Relaxed structures from a DFT study of the reaction O-H* + (O)2Hf(NEtMe)2* → (O)3Hf(NEtMe)* + HNEtMe (later ligand exchange; following O-H* + Hf(NEtMe)4 → O-Hf(NEtMe)3* + HNEtMe and then O-H* + O-Hf(NEtMe)3* → (O)2Hf(NEtMe)2* + HNEtMe; the grafted Hf is bonded to three O of the surface) on hydroxylated monoclinic HfO2(001), with 7.6 bridging OH per nm²

They can include metastable forms and reference structures, such as a clean host or a free molecule. Learned potentials proposed many of the starting structures, and made any amorphous part.

A slab (C6H30Hf33N2O72), relaxed in r2SCAN+rVV10 with the first 36 atoms held:
143
Lattice="10.179 0 0 0 10.3684 0 0 0 30" pbc="T T F"
H 3.292 1.962 6
H 8.381 1.962 6.001
H 3.289 7.146 6
H 8.379 7.145 6
O 3.831 1.323 6.473
O 8.92 1.324 6.473
O 3.829 6.508 6.472
O 8.919 6.507 6.472
H 0.565 0.193 6.641
H 5.654 0.192 6.641
H 0.564 5.377 6.64
H 5.653 5.374 6.643
O 4.339 3.886 6.775
O 9.429 3.885 6.775
O 4.34 9.07 6.774
O 9.429 9.07 6.774
O 1.188 0.791 7.1
O 6.277 0.791 7.099
O 1.187 5.975 7.099
O 6.276 5.973 7.1
Hf 2.993 4.966 7.691
Hf 8.083 4.966 7.691
Hf 2.994 10.15 7.691
Hf 8.083 10.15 7.691
Hf 5.069 2.406 7.925
Hf 10.158 2.406 7.924
Hf 5.069 7.59 7.924
Hf 10.158 7.59 7.924
O 1.733 3.438 8.218
O 6.823 3.437 8.218
O 1.733 8.621 8.218
O 6.823 8.621 8.218
O 3.591 1.225 9.029
O 8.681 1.225 9.029
O 3.592 6.409 9.028
O 8.681 6.409 9.028
O 4.032 3.887 9.319
O 9.128 3.891 9.308
O 4.036 9.07 9.307
O 9.122 9.068 9.307
O 5.91 1.635 9.822
O 0.808 1.656 9.84
O 0.811 6.836 9.849
O 5.907 6.817 9.829
Hf 2.456 2.78 10.213
Hf 7.555 2.771 10.194
Hf 2.47 7.953 10.202
Hf 7.55 7.952 10.198
Hf 4.695 0.224 10.65
Hf 9.791 0.21 10.644
Hf 4.692 5.403 10.659
Hf 9.805 5.393 10.667
O 6.373 9.431 10.949
O 1.311 9.451 10.923
O 6.374 4.247 10.952
O 1.317 4.279 10.954
O 3.125 1.329 11.595
O 8.22 1.32 11.582
O 3.124 6.508 11.614
O 8.221 6.511 11.61
O 8.709 3.829 11.848
O 3.628 3.854 11.903
O 3.629 9.007 11.872
O 8.7 9.022 11.862
O 0.357 0.872 12.522
O 5.457 0.932 12.508
O 5.464 6.109 12.52
O 0.342 6.053 12.582
Hf 7.141 4.949 12.801
Hf 2.062 10.128 12.8
Hf 7.135 10.147 12.801
Hf 2.083 4.955 12.877
Hf 9.392 2.388 13.239
Hf 4.286 2.416 13.293
Hf 4.266 7.558 13.287
Hf 9.353 7.584 13.265
O 0.911 3.45 13.572
O 0.851 8.673 13.581
O 5.946 3.546 13.656
O 5.922 8.707 13.659
O 7.814 1.284 14.138
O 2.704 1.279 14.157
O 2.722 6.49 14.209
O 7.749 6.456 14.214
O 8.309 3.934 14.371
O 3.164 9.127 14.412
O 8.242 9.146 14.412
O 3.194 3.971 14.524
O 5.019 1.692 15.192
O 10.088 1.761 15.25
O 5.04 6.884 15.33
O 9.988 7.017 15.265
Hf 1.687 2.756 15.519
Hf 6.75 2.779 15.532
Hf 1.63 7.929 15.494
Hf 6.744 7.999 15.502
Hf 3.756 0.2 15.743
Hf 8.874 5.328 15.716
Hf 8.822 0.244 15.764
O 0.493 4.457 16.148
Hf 3.746 5.419 16.068
O 0.458 9.601 16.328
O 5.607 9.626 16.306
O 5.433 4.097 16.497
H 1.116 5.189 16.483
O 2.417 1.25 16.706
O 7.423 1.26 16.684
O 2.101 6.382 16.674
H 1.11 10.262 16.652
H 6.233 10.307 16.661
O 7.933 3.942 16.896
O 7.507 6.509 16.858
O 2.958 8.926 16.857
O 8.026 9.017 16.961
O 2.764 3.783 17.073
H 8.669 8.39 17.302
H 3.333 3.095 17.43
H 5.077 7.971 17.829
H 2.831 8.83 17.802
Hf 6.568 5.087 17.876
N 4.544 5.946 18.213
C 4.797 7.32 18.654
H 1.825 5.25 18.852
H 7.199 2.186 18.952
H 3.912 7.766 19.124
H 4.002 4.141 19.162
H 5.53 2.611 19.384
C 3.933 5.215 19.354
H 5.586 7.364 19.426
C 2.478 5.545 19.668
C 6.53 2.409 19.786
N 7.142 4.78 19.809
H 2.332 6.61 19.86
H 7.893 6.75 19.865
H 4.546 5.403 20.248
H 6.445 1.508 20.396
C 7.787 5.871 20.513
C 7.039 3.581 20.61
H 2.183 5.008 20.573
H 8.796 5.597 20.854
H 8.026 3.326 21.027
H 7.213 6.191 21.397
H 6.377 3.752 21.477

A slab (C6H30Hf33N2O72), relaxed in r2SCAN+rVV10 with the first 36 atoms held:
143
Lattice="10.179 0 0 0 10.3684 0 0 0 30" pbc="T T F"
H 3.292 1.962 6
H 8.381 1.962 6.001
H 3.289 7.146 6
H 8.379 7.145 6
O 3.831 1.323 6.473
O 8.92 1.324 6.473
O 3.829 6.508 6.472
O 8.919 6.507 6.472
H 0.565 0.193 6.641
H 5.654 0.192 6.641
H 0.564 5.377 6.64
H 5.653 5.374 6.643
O 4.339 3.886 6.775
O 9.429 3.885 6.775
O 4.34 9.07 6.774
O 9.429 9.07 6.774
O 1.188 0.791 7.1
O 6.277 0.791 7.099
O 1.187 5.975 7.099
O 6.276 5.973 7.1
Hf 2.993 4.966 7.691
Hf 8.083 4.966 7.691
Hf 2.994 10.15 7.691
Hf 8.083 10.15 7.691
Hf 5.069 2.406 7.925
Hf 10.158 2.406 7.924
Hf 5.069 7.59 7.924
Hf 10.158 7.59 7.924
O 1.733 3.438 8.218
O 6.823 3.437 8.218
O 1.733 8.621 8.218
O 6.823 8.621 8.218
O 3.591 1.225 9.029
O 8.681 1.225 9.029
O 3.592 6.409 9.028
O 8.681 6.409 9.028
O 4.031 3.887 9.319
O 9.128 3.891 9.308
O 4.036 9.07 9.308
O 9.122 9.069 9.307
O 5.91 1.635 9.822
O 0.809 1.656 9.84
O 0.811 6.836 9.849
O 5.907 6.817 9.83
Hf 2.456 2.78 10.213
Hf 7.555 2.772 10.193
Hf 2.47 7.954 10.202
Hf 7.55 7.952 10.198
Hf 4.695 0.225 10.65
Hf 9.791 0.21 10.644
Hf 4.692 5.403 10.659
Hf 9.805 5.393 10.667
O 6.373 9.431 10.949
O 1.311 9.452 10.923
O 6.374 4.247 10.952
O 1.317 4.279 10.955
O 3.125 1.329 11.595
O 8.22 1.32 11.582
O 3.124 6.509 11.614
O 8.221 6.511 11.61
O 8.709 3.83 11.848
O 3.628 3.854 11.904
O 3.629 9.008 11.873
O 8.7 9.023 11.863
O 0.357 0.873 12.522
O 5.457 0.932 12.508
O 5.464 6.109 12.52
O 0.342 6.054 12.582
Hf 7.14 4.949 12.801
Hf 2.062 10.128 12.8
Hf 7.135 10.147 12.801
Hf 2.083 4.956 12.877
Hf 9.392 2.389 13.239
Hf 4.286 2.415 13.293
Hf 4.267 7.559 13.286
Hf 9.353 7.584 13.265
O 0.911 3.451 13.573
O 0.851 8.673 13.58
O 5.946 3.546 13.656
O 5.923 8.706 13.659
O 7.814 1.284 14.137
O 2.703 1.279 14.158
O 2.723 6.49 14.209
O 7.748 6.456 14.215
O 8.308 3.934 14.372
O 3.164 9.126 14.413
O 8.242 9.145 14.412
O 3.193 3.97 14.524
O 5.018 1.693 15.193
O 10.088 1.762 15.25
O 5.04 6.885 15.33
O 9.988 7.017 15.265
Hf 1.687 2.757 15.52
Hf 6.75 2.78 15.532
Hf 1.629 7.929 15.494
Hf 6.745 7.999 15.502
Hf 3.755 0.2 15.744
Hf 8.873 5.328 15.717
Hf 8.822 0.245 15.763
O 0.491 4.457 16.149
Hf 3.745 5.421 16.067
O 0.459 9.603 16.326
O 5.607 9.627 16.304
O 5.432 4.098 16.495
H 1.115 5.189 16.484
H 1.109 10.268 16.645
O 2.415 1.251 16.706
O 7.421 1.26 16.683
O 2.099 6.383 16.672
H 6.234 10.309 16.658
O 7.931 3.942 16.896
O 7.507 6.509 16.859
O 2.957 8.927 16.861
O 8.028 9.018 16.961
O 2.764 3.785 17.075
H 8.675 8.394 17.302
H 3.334 3.098 17.433
H 5.075 7.973 17.805
H 2.805 8.847 17.804
Hf 6.564 5.086 17.876
N 4.541 5.951 18.207
C 4.824 7.323 18.639
H 1.814 5.256 18.857
H 7.183 2.165 18.956
H 3.963 7.776 19.145
H 3.984 4.161 19.18
H 5.504 2.629 19.285
C 3.923 5.238 19.356
H 5.644 7.361 19.379
C 6.472 2.404 19.749
C 2.469 5.584 19.66
N 7.116 4.766 19.813
H 2.325 6.656 19.805
H 7.911 6.717 19.904
H 4.535 5.436 20.249
H 6.325 1.506 20.352
C 7.77 5.834 20.541
C 6.957 3.565 20.603
H 2.174 5.086 20.587
H 8.765 5.534 20.901
H 7.92 3.292 21.064
H 6.258 3.741 21.438
H 7.184 6.16 21.415

A slab (C3H21Hf33NO72), relaxed in r2SCAN+rVV10 with the first 36 atoms held:
130
Lattice="10.179 0 0 0 10.3684 0 0 0 30" pbc="T T F"
H 3.292 1.962 6
H 8.381 1.962 6.001
H 3.289 7.146 6
H 8.379 7.145 6
O 3.831 1.323 6.473
O 8.92 1.324 6.473
O 3.829 6.508 6.472
O 8.919 6.507 6.472
H 0.565 0.193 6.641
H 5.654 0.192 6.641
H 0.564 5.377 6.64
H 5.653 5.374 6.643
O 4.339 3.886 6.775
O 9.429 3.885 6.775
O 4.34 9.07 6.774
O 9.429 9.07 6.774
O 1.188 0.791 7.1
O 6.277 0.791 7.099
O 1.187 5.975 7.099
O 6.276 5.973 7.1
Hf 2.993 4.966 7.691
Hf 8.083 4.966 7.691
Hf 2.994 10.15 7.691
Hf 8.083 10.15 7.691
Hf 5.069 2.406 7.925
Hf 10.158 2.406 7.924
Hf 5.069 7.59 7.924
Hf 10.158 7.59 7.924
O 1.733 3.438 8.218
O 6.823 3.437 8.218
O 1.733 8.621 8.218
O 6.823 8.621 8.218
O 3.591 1.225 9.029
O 8.681 1.225 9.029
O 3.592 6.409 9.028
O 8.681 6.409 9.028
O 4.027 3.88 9.334
O 9.128 3.889 9.312
O 4.036 9.07 9.306
O 9.119 9.066 9.313
O 0.814 1.648 9.837
O 5.918 1.63 9.804
O 0.816 6.831 9.835
O 5.916 6.806 9.815
Hf 2.45 2.78 10.224
Hf 7.548 2.775 10.19
Hf 2.466 7.957 10.195
Hf 7.549 7.951 10.204
Hf 4.694 0.237 10.646
Hf 9.792 0.209 10.647
Hf 4.697 5.406 10.658
Hf 9.811 5.398 10.664
O 1.295 9.433 10.942
O 6.368 9.43 10.949
O 6.362 4.227 10.973
O 1.329 4.284 10.962
O 3.128 1.343 11.608
O 8.226 1.333 11.58
O 3.136 6.52 11.6
O 8.234 6.512 11.611
O 8.701 3.844 11.859
O 3.623 9.046 11.862
O 8.7 9.026 11.884
O 3.631 3.874 11.97
O 0.361 0.883 12.516
O 5.482 0.976 12.475
O 5.5 6.146 12.472
O 0.372 6.076 12.557
Hf 7.14 4.951 12.819
Hf 2.052 10.121 12.817
Hf 7.134 10.144 12.808
Hf 2.086 4.967 12.898
Hf 9.354 2.377 13.219
Hf 4.292 7.593 13.234
Hf 4.3 2.394 13.324
Hf 9.366 7.566 13.28
O 0.881 3.468 13.553
O 0.846 8.685 13.629
O 5.916 3.589 13.712
O 5.933 8.756 13.658
O 7.808 1.259 14.145
O 2.685 1.27 14.174
O 7.794 6.431 14.218
O 2.755 6.521 14.17
O 8.313 3.902 14.407
O 3.17 9.147 14.436
O 8.251 9.11 14.454
O 3.141 3.953 14.678
O 5.104 6.885 15.097
O 5.059 1.6 15.157
O 10.082 1.715 15.198
O 10.066 6.93 15.253
Hf 1.611 2.716 15.449
Hf 1.669 7.894 15.51
Hf 6.774 7.99 15.528
Hf 6.74 2.775 15.577
Hf 3.725 0.231 15.812
Hf 8.815 0.224 15.786
Hf 8.901 5.29 15.771
Hf 3.941 5.545 15.995
O 0.576 4.376 16.304
O 0.469 9.553 16.331
O 5.538 9.54 16.361
O 5.33 4.009 16.516
H 1.216 5.158 16.518
O 2.202 6.295 16.647
O 7.467 1.28 16.704
O 2.539 1.524 16.738
O 7.571 6.517 16.812
H 6.153 10.146 16.823
O 7.854 3.985 16.922
O 2.899 8.961 16.975
O 7.996 9.045 17.01
H 1.03 9.984 16.992
H 8.573 8.394 17.418
H 3.449 8.372 17.509
O 4.797 6.249 17.663
Hf 6.408 5.163 17.871
H 7.372 2.771 19.282
N 6.782 4.724 19.824
H 7.03 7.431 19.941
H 5.306 7.036 20.063
C 7.237 3.388 20.176
C 6.26 7 20.593
H 8.203 3.421 20.7
H 6.521 2.876 20.834
C 6.619 5.576 20.985
H 6.186 7.64 21.473
H 7.553 5.578 21.569
H 5.842 5.172 21.654

A slab (C3H21Hf33NO72), relaxed in r2SCAN+rVV10 with the first 36 atoms held:
130
Lattice="10.179 0 0 0 10.3684 0 0 0 30" pbc="T T F"
H 3.292 1.962 6
H 8.381 1.962 6.001
H 3.289 7.146 6
H 8.379 7.145 6
O 3.831 1.323 6.473
O 8.92 1.324 6.473
O 3.829 6.508 6.472
O 8.919 6.507 6.472
H 0.565 0.193 6.641
H 5.654 0.192 6.641
H 0.564 5.377 6.64
H 5.653 5.374 6.643
O 4.339 3.886 6.775
O 9.429 3.885 6.775
O 4.34 9.07 6.774
O 9.429 9.07 6.774
O 1.188 0.791 7.1
O 6.277 0.791 7.099
O 1.187 5.975 7.099
O 6.276 5.973 7.1
Hf 2.993 4.966 7.691
Hf 8.083 4.966 7.691
Hf 2.994 10.15 7.691
Hf 8.083 10.15 7.691
Hf 5.069 2.406 7.925
Hf 10.158 2.406 7.924
Hf 5.069 7.59 7.924
Hf 10.158 7.59 7.924
O 1.733 3.438 8.218
O 6.823 3.437 8.218
O 1.733 8.621 8.218
O 6.823 8.621 8.218
O 3.591 1.225 9.029
O 8.681 1.225 9.029
O 3.592 6.409 9.028
O 8.681 6.409 9.028
O 4.027 3.88 9.334
O 9.128 3.889 9.313
O 4.036 9.07 9.306
O 9.119 9.066 9.313
O 0.815 1.647 9.837
O 5.918 1.629 9.804
O 0.816 6.83 9.835
O 5.916 6.805 9.814
Hf 2.45 2.78 10.224
Hf 7.548 2.775 10.19
Hf 2.466 7.956 10.195
Hf 7.549 7.95 10.204
Hf 4.694 0.237 10.646
Hf 9.792 0.208 10.647
Hf 4.698 5.405 10.658
Hf 9.811 5.397 10.665
O 1.295 9.432 10.943
O 6.368 9.429 10.949
O 6.361 4.225 10.975
O 1.328 4.283 10.963
O 3.128 1.342 11.608
O 8.227 1.333 11.579
O 3.137 6.52 11.6
O 8.235 6.512 11.611
O 8.701 3.845 11.861
O 3.622 9.046 11.861
O 8.701 9.026 11.884
O 3.631 3.874 11.971
O 0.361 0.884 12.516
O 5.483 0.978 12.475
O 5.502 6.147 12.47
O 0.373 6.076 12.557
Hf 7.14 4.951 12.821
Hf 2.052 10.121 12.817
Hf 7.134 10.144 12.807
Hf 2.086 4.967 12.9
Hf 9.354 2.377 13.22
Hf 4.293 7.593 13.232
Hf 4.301 2.395 13.325
Hf 9.366 7.566 13.28
O 0.88 3.47 13.556
O 0.845 8.685 13.63
O 5.914 3.591 13.717
O 5.933 8.758 13.658
O 7.81 1.258 14.143
O 2.685 1.271 14.174
O 7.795 6.431 14.219
O 2.756 6.521 14.17
O 8.312 3.901 14.41
O 3.17 9.146 14.436
O 8.25 9.108 14.453
O 3.142 3.953 14.678
O 5.107 6.883 15.091
O 5.059 1.6 15.159
O 10.083 1.714 15.199
O 10.067 6.929 15.254
Hf 1.613 2.716 15.45
Hf 1.67 7.893 15.51
Hf 6.773 7.989 15.529
Hf 6.739 2.774 15.581
Hf 3.726 0.229 15.813
Hf 8.818 0.221 15.783
Hf 8.901 5.289 15.773
Hf 3.944 5.546 15.996
O 0.576 4.374 16.308
O 0.471 9.553 16.331
O 5.54 9.541 16.361
O 5.326 4.007 16.526
H 1.217 5.155 16.521
O 2.205 6.294 16.648
O 7.466 1.274 16.697
O 2.54 1.522 16.739
O 7.569 6.515 16.814
H 6.158 10.154 16.812
O 7.854 3.985 16.928
O 2.903 8.959 16.974
O 7.998 9.043 17.008
H 1.032 9.988 16.991
H 8.575 8.395 17.421
H 3.453 8.369 17.508
O 4.807 6.264 17.653
Hf 6.407 5.165 17.876
H 7.901 2.604 19.113
H 6.172 2.327 19.347
C 7.116 2.529 19.867
N 6.709 4.948 19.876
H 6.229 6.998 20.013
H 7.33 1.664 20.496
C 7.015 3.795 20.697
C 6.483 6.15 20.661
H 7.958 3.957 21.243
H 7.374 6.432 21.239
H 5.649 6.026 21.367
H 6.235 3.674 21.467

A slab (C3H21Hf33NO72), relaxed in r2SCAN+rVV10 with the first 36 atoms held:
130
Lattice="10.179 0 0 0 10.3684 0 0 0 30" pbc="T T F"
H 3.292 1.962 6
H 8.381 1.962 6.001
H 3.289 7.146 6
H 8.379 7.145 6
O 3.831 1.323 6.473
O 8.92 1.324 6.473
O 3.829 6.508 6.472
O 8.919 6.507 6.472
H 0.565 0.193 6.641
H 5.654 0.192 6.641
H 0.564 5.377 6.64
H 5.653 5.374 6.643
O 4.339 3.886 6.775
O 9.429 3.885 6.775
O 4.34 9.07 6.774
O 9.429 9.07 6.774
O 1.188 0.791 7.1
O 6.277 0.791 7.099
O 1.187 5.975 7.099
O 6.276 5.973 7.1
Hf 2.993 4.966 7.691
Hf 8.083 4.966 7.691
Hf 2.994 10.15 7.691
Hf 8.083 10.15 7.691
Hf 5.069 2.406 7.925
Hf 10.158 2.406 7.924
Hf 5.069 7.59 7.924
Hf 10.158 7.59 7.924
O 1.733 3.438 8.218
O 6.823 3.437 8.218
O 1.733 8.621 8.218
O 6.823 8.621 8.218
O 3.591 1.225 9.029
O 8.681 1.225 9.029
O 3.592 6.409 9.028
O 8.681 6.409 9.028
O 4.027 3.88 9.334
O 9.128 3.889 9.312
O 4.036 9.07 9.306
O 9.12 9.066 9.312
O 0.814 1.648 9.837
O 5.917 1.631 9.804
O 0.816 6.831 9.835
O 5.915 6.807 9.816
Hf 2.45 2.78 10.224
Hf 7.548 2.775 10.19
Hf 2.466 7.956 10.196
Hf 7.549 7.951 10.204
Hf 4.694 0.236 10.646
Hf 9.792 0.209 10.647
Hf 4.697 5.406 10.659
Hf 9.811 5.398 10.664
O 1.295 9.433 10.942
O 6.369 9.43 10.948
O 6.363 4.229 10.971
O 1.328 4.284 10.961
O 3.128 1.342 11.608
O 8.226 1.333 11.579
O 3.136 6.52 11.6
O 8.234 6.512 11.611
O 8.701 3.844 11.859
O 3.623 9.045 11.863
O 8.701 9.026 11.884
O 3.631 3.874 11.97
O 0.361 0.884 12.516
O 5.481 0.974 12.475
O 5.498 6.144 12.476
O 0.372 6.076 12.556
Hf 7.139 4.95 12.819
Hf 2.052 10.121 12.818
Hf 7.134 10.143 12.808
Hf 2.086 4.967 12.898
Hf 9.353 2.377 13.219
Hf 4.293 7.594 13.236
Hf 4.3 2.392 13.322
Hf 9.366 7.566 13.279
O 0.879 3.47 13.554
O 0.846 8.685 13.628
O 5.918 3.583 13.704
O 5.935 8.754 13.657
O 7.809 1.258 14.143
O 2.684 1.271 14.174
O 7.793 6.431 14.218
O 2.756 6.52 14.172
O 8.311 3.902 14.409
O 3.17 9.147 14.437
O 8.252 9.11 14.452
O 3.139 3.956 14.676
O 5.101 6.89 15.107
O 5.06 1.597 15.154
O 10.082 1.715 15.198
O 10.067 6.928 15.25
Hf 1.611 2.716 15.449
Hf 1.668 7.895 15.51
Hf 6.778 7.99 15.53
Hf 6.741 2.772 15.575
Hf 3.726 0.231 15.813
Hf 8.816 0.223 15.785
Hf 8.9 5.292 15.771
Hf 3.936 5.545 15.993
O 0.573 4.375 16.308
O 0.469 9.553 16.33
O 5.539 9.54 16.36
O 5.327 4.012 16.492
H 1.213 5.156 16.521
O 2.199 6.298 16.648
O 7.468 1.279 16.701
O 2.541 1.527 16.737
O 7.574 6.517 16.813
H 6.153 10.146 16.822
O 7.855 3.984 16.928
O 2.898 8.963 16.975
O 7.996 9.046 17.009
H 1.03 9.981 16.994
H 8.564 8.396 17.429
H 3.442 8.377 17.518
O 4.787 6.229 17.68
Hf 6.398 5.152 17.864
H 8.028 3.153 19.432
N 6.651 4.689 19.827
C 7.563 3.651 20.285
H 5.093 5.917 20.459
H 7.026 2.888 20.867
H 8.367 4.044 20.919
C 5.876 5.294 20.905
H 7.211 6.947 21.32
H 5.362 4.504 21.474
C 6.705 6.145 21.862
H 7.463 5.552 22.376
H 6.066 6.596 22.624

A slab (C3H21Hf33NO72), relaxed in r2SCAN+rVV10 with the first 36 atoms held:
130
Lattice="10.179 0 0 0 10.3684 0 0 0 30" pbc="T T F"
H 3.292 1.962 6
H 8.381 1.962 6.001
H 3.289 7.146 6
H 8.379 7.145 6
O 3.831 1.323 6.473
O 8.92 1.324 6.473
O 3.829 6.508 6.472
O 8.919 6.507 6.472
H 0.565 0.193 6.641
H 5.654 0.192 6.641
H 0.564 5.377 6.64
H 5.653 5.374 6.643
O 4.339 3.886 6.775
O 9.429 3.885 6.775
O 4.34 9.07 6.774
O 9.429 9.07 6.774
O 1.188 0.791 7.1
O 6.277 0.791 7.099
O 1.187 5.975 7.099
O 6.276 5.973 7.1
Hf 2.993 4.966 7.691
Hf 8.083 4.966 7.691
Hf 2.994 10.15 7.691
Hf 8.083 10.15 7.691
Hf 5.069 2.406 7.925
Hf 10.158 2.406 7.924
Hf 5.069 7.59 7.924
Hf 10.158 7.59 7.924
O 1.733 3.438 8.218
O 6.823 3.437 8.218
O 1.733 8.621 8.218
O 6.823 8.621 8.218
O 3.591 1.225 9.029
O 8.681 1.225 9.029
O 3.592 6.409 9.028
O 8.681 6.409 9.028
O 4.03 3.883 9.333
O 9.127 3.89 9.31
O 4.034 9.071 9.31
O 9.121 9.063 9.31
O 0.816 1.647 9.83
O 5.913 1.636 9.813
O 0.814 6.831 9.835
O 5.911 6.814 9.825
Hf 2.452 2.779 10.218
Hf 7.547 2.78 10.194
Hf 2.466 7.953 10.196
Hf 7.551 7.952 10.206
Hf 4.693 0.235 10.646
Hf 9.798 0.205 10.641
Hf 4.7 5.407 10.666
Hf 9.804 5.398 10.66
O 1.327 4.29 10.947
O 1.304 9.432 10.939
O 6.371 9.432 10.947
O 6.37 4.244 10.969
O 3.131 1.343 11.599
O 8.224 1.325 11.578
O 3.132 6.523 11.609
O 8.231 6.511 11.612
O 8.7 3.843 11.856
O 3.628 9.04 11.879
O 8.703 9.021 11.881
O 3.629 3.871 11.956
O 0.37 0.884 12.491
O 5.473 0.958 12.487
O 5.484 6.135 12.503
O 0.37 6.078 12.555
Hf 7.154 4.967 12.831
Hf 2.056 10.121 12.824
Hf 7.132 10.138 12.803
Hf 2.073 4.96 12.875
Hf 9.354 2.361 13.206
Hf 4.296 2.395 13.311
Hf 4.282 7.596 13.256
Hf 9.373 7.568 13.291
O 0.88 3.459 13.524
O 0.844 8.701 13.638
O 5.933 3.579 13.683
O 5.943 8.722 13.653
O 7.787 1.27 14.138
O 2.711 1.254 14.157
O 7.799 6.449 14.226
O 2.752 6.487 14.19
O 8.334 3.908 14.41
O 8.252 9.124 14.441
O 3.173 9.126 14.47
O 3.143 3.952 14.646
O 10.095 1.641 15.137
O 5.065 1.651 15.168
O 5.09 6.877 15.185
O 10.078 6.945 15.266
Hf 1.54 2.778 15.467
Hf 6.756 2.786 15.542
Hf 6.797 7.966 15.504
Hf 1.661 7.951 15.556
Hf 8.8 0.226 15.781
Hf 3.71 0.298 15.803
Hf 9.037 5.223 15.804
Hf 3.833 5.52 15.894
O 0.518 4.267 16.262
O 5.523 9.531 16.326
O 0.426 9.55 16.392
O 5.372 4.119 16.461
O 7.451 1.282 16.693
O 2.549 1.606 16.731
O 2.37 6.513 16.723
H 6.136 10.138 16.787
O 7.89 3.936 16.944
O 7.565 6.492 16.861
O 7.976 9.022 16.994
O 2.847 9.146 17.044
H 1.002 10.002 17.028
H 8.584 8.387 17.381
H 3.463 8.534 17.458
Hf 6.517 5.109 17.845
O 4.696 6.131 17.84
H 4.054 6.451 18.475
H 6.397 2.305 18.837
H 4.837 3.107 19.181
C 5.728 2.655 19.632
N 6.842 4.818 19.832
H 7.876 6.638 20.052
H 5.389 1.772 20.176
C 6.443 3.631 20.555
C 7.595 5.756 20.639
H 7.325 3.139 20.994
H 8.522 5.311 21.028
H 5.786 3.898 21.4
H 7.012 6.114 21.5

A slab (C3H21Hf33NO72), relaxed in r2SCAN+rVV10 with the first 36 atoms held:
130
Lattice="10.179 0 0 0 10.3684 0 0 0 30" pbc="T T F"
H 3.292 1.962 6
H 8.381 1.962 6.001
H 3.289 7.146 6
H 8.379 7.145 6
O 3.831 1.323 6.473
O 8.92 1.324 6.473
O 3.829 6.508 6.472
O 8.919 6.507 6.472
H 0.565 0.193 6.641
H 5.654 0.192 6.641
H 0.564 5.377 6.64
H 5.653 5.374 6.643
O 4.339 3.886 6.775
O 9.429 3.885 6.775
O 4.34 9.07 6.774
O 9.429 9.07 6.774
O 1.188 0.791 7.1
O 6.277 0.791 7.099
O 1.187 5.975 7.099
O 6.276 5.973 7.1
Hf 2.993 4.966 7.691
Hf 8.083 4.966 7.691
Hf 2.994 10.15 7.691
Hf 8.083 10.15 7.691
Hf 5.069 2.406 7.925
Hf 10.158 2.406 7.924
Hf 5.069 7.59 7.924
Hf 10.158 7.59 7.924
O 1.733 3.438 8.218
O 6.823 3.437 8.218
O 1.733 8.621 8.218
O 6.823 8.621 8.218
O 3.591 1.225 9.029
O 8.681 1.225 9.029
O 3.592 6.409 9.028
O 8.681 6.409 9.028
O 4.027 3.88 9.334
O 9.128 3.889 9.312
O 4.036 9.07 9.306
O 9.12 9.066 9.312
O 0.814 1.648 9.837
O 5.917 1.631 9.805
O 0.816 6.83 9.835
O 5.915 6.807 9.817
Hf 2.45 2.78 10.224
Hf 7.548 2.775 10.19
Hf 2.466 7.956 10.196
Hf 7.549 7.95 10.203
Hf 4.694 0.236 10.646
Hf 9.792 0.208 10.647
Hf 4.697 5.406 10.659
Hf 9.811 5.397 10.664
O 1.296 9.433 10.942
O 6.369 9.43 10.948
O 6.363 4.229 10.971
O 1.328 4.284 10.962
O 3.128 1.342 11.608
O 8.227 1.333 11.579
O 3.135 6.52 11.601
O 8.234 6.512 11.611
O 8.701 3.844 11.859
O 3.623 9.045 11.862
O 8.701 9.026 11.883
O 3.631 3.873 11.97
O 0.361 0.883 12.516
O 5.481 0.973 12.475
O 5.498 6.143 12.477
O 0.372 6.075 12.557
Hf 7.139 4.95 12.82
Hf 2.052 10.121 12.817
Hf 7.134 10.143 12.807
Hf 2.086 4.967 12.898
Hf 9.353 2.377 13.219
Hf 4.292 7.594 13.236
Hf 4.301 2.392 13.322
Hf 9.366 7.566 13.279
O 0.879 3.47 13.554
O 0.846 8.685 13.628
O 5.919 3.582 13.705
O 5.935 8.754 13.657
O 7.809 1.258 14.143
O 2.684 1.271 14.174
O 7.793 6.431 14.218
O 2.756 6.52 14.172
O 8.311 3.902 14.409
O 3.17 9.148 14.436
O 8.253 9.111 14.451
O 3.138 3.956 14.677
O 5.101 6.892 15.111
O 5.06 1.597 15.154
O 10.082 1.716 15.199
O 10.067 6.929 15.251
Hf 1.611 2.716 15.449
Hf 1.668 7.895 15.51
Hf 6.778 7.992 15.529
Hf 6.74 2.773 15.578
Hf 3.727 0.231 15.813
Hf 8.816 0.224 15.785
Hf 8.9 5.292 15.77
Hf 3.936 5.543 15.994
O 0.574 4.375 16.308
O 0.471 9.554 16.33
O 5.541 9.541 16.36
O 5.328 4.013 16.491
H 1.213 5.157 16.521
O 2.198 6.297 16.647
O 7.466 1.277 16.699
O 2.54 1.525 16.737
O 7.574 6.518 16.812
H 6.156 10.152 16.817
O 7.857 3.986 16.931
O 2.9 8.962 16.974
O 7.998 9.046 17.007
H 1.032 9.987 16.99
H 8.569 8.398 17.428
H 3.442 8.377 17.52
O 4.78 6.22 17.686
Hf 6.401 5.159 17.864
H 8.302 3.461 19.486
N 6.658 4.721 19.832
C 7.736 3.875 20.323
H 4.878 5.626 20.421
H 7.338 3.031 20.905
C 5.761 5.18 20.889
H 8.44 4.416 20.965
H 6.716 7.08 21.284
H 5.409 4.313 21.468
C 6.388 6.198 21.836
H 7.251 5.784 22.36
H 5.665 6.514 22.589
